Relaxed structures: In0.1875Ga0.8125As0.5625P0.4375/In0.3125Ga0.6875As0.4375P0.5625 on GaAs(001)

Each layer is strained to the substrate's lattice, and an alloy is one quasirandom cell.

A superlattice of the two layers (As24Ga35In13P24), relaxed in r2SCAN:
96
Lattice="7.9917 0 0 0 7.9917 0 0 0 33.9291" pbc="T T T"
Ga 3.975 0.015 0.818
Ga 3.999 3.983 0.784
Ga 7.99 3.997 0.751
In 0.034 7.988 0.758
P 2.088 0.008 2.245
As 2.009 3.973 2.176
As 5.986 3.988 2.179
As 5.92 0.002 2.261
Ga 2.066 1.963 3.588
Ga 5.934 2.014 3.621
Ga 2.04 6.011 3.573
Ga 5.972 5.97 3.601
P 0 5.928 4.843
As 0.01 2.057 4.925
P 4.013 5.997 4.942
P 3.994 1.978 4.992
Ga 4.004 4.009 6.242
Ga 7.98 4.071 6.287
Ga 4.016 7.959 6.334
In 7.971 7.913 6.393
As 2.022 4.102 7.628
As 5.962 4.013 7.711
P 2.116 7.875 7.726
P 5.879 7.976 7.814
In 2.029 1.982 9.098
Ga 5.942 1.973 9.116
Ga 2.091 6.004 9.138
Ga 5.909 6.019 9.154
As 0.011 5.939 10.454
As 7.897 2.062 10.551
P 3.992 6.006 10.565
As 4.072 1.979 10.667
Ga 4.01 4.071 11.922
Ga 7.976 4.028 11.965
Ga 3.976 7.91 12.015
In 0.038 7.967 12.063
As 2.031 4.021 13.338
As 5.962 4.041 13.369
P 2.123 7.96 13.489
As 5.888 7.953 13.507
Ga 2.104 1.997 14.734
Ga 5.895 2.039 14.775
Ga 2.047 5.986 14.83
Ga 5.963 5.955 14.877
As 0.012 2.083 16.008
P 0.006 5.902 16.093
P 3.989 2.023 16.189
P 4.007 5.971 16.23
Ga 3.987 0.011 17.511
Ga 7.989 4.005 17.491
In 0.012 7.98 17.511
Ga 4.003 3.988 17.56
P 1.969 4.007 18.791
P 6.029 3.925 18.88
P 2.097 7.984 18.894
As 5.905 0.092 19.021
In 1.985 2.033 20.342
Ga 6.013 2.097 20.403
In 1.964 5.963 20.377
In 6.041 5.921 20.451
As 7.929 2.007 21.94
As 4.067 2.129 21.861
As 3.973 5.897 21.966
P 0.034 5.999 22.009
Ga 0.042 4.041 23.34
In 3.965 0.043 23.389
Ga 3.947 3.986 23.4
Ga 0.028 7.956 23.354
P 1.987 3.996 24.723
As 5.996 4.012 24.729
P 1.885 0.002 24.826
As 6.099 7.981 24.845
Ga 1.934 2.038 26.077
Ga 1.982 5.955 26.119
Ga 6.048 2.039 26.151
Ga 5.995 5.957 26.196
P 0.015 2.119 27.446
As 3.973 1.996 27.466
P 0.001 5.875 27.463
P 3.985 5.986 27.486
In 0.023 0.011 28.824
Ga 3.961 7.947 28.85
Ga 3.997 4.028 28.852
Ga 7.983 3.985 28.876
P 2.007 4.011 30.133
P 5.974 3.927 30.217
P 2.085 7.965 30.245
As 5.903 0.073 30.324
In 2.044 2.031 31.678
Ga 5.943 2.074 31.714
In 1.988 5.947 31.739
In 6.008 5.924 31.785
As 7.911 2.094 33.154
As 4.07 2.007 33.292
P 0.019 5.889 33.296
As 3.981 5.994 33.38
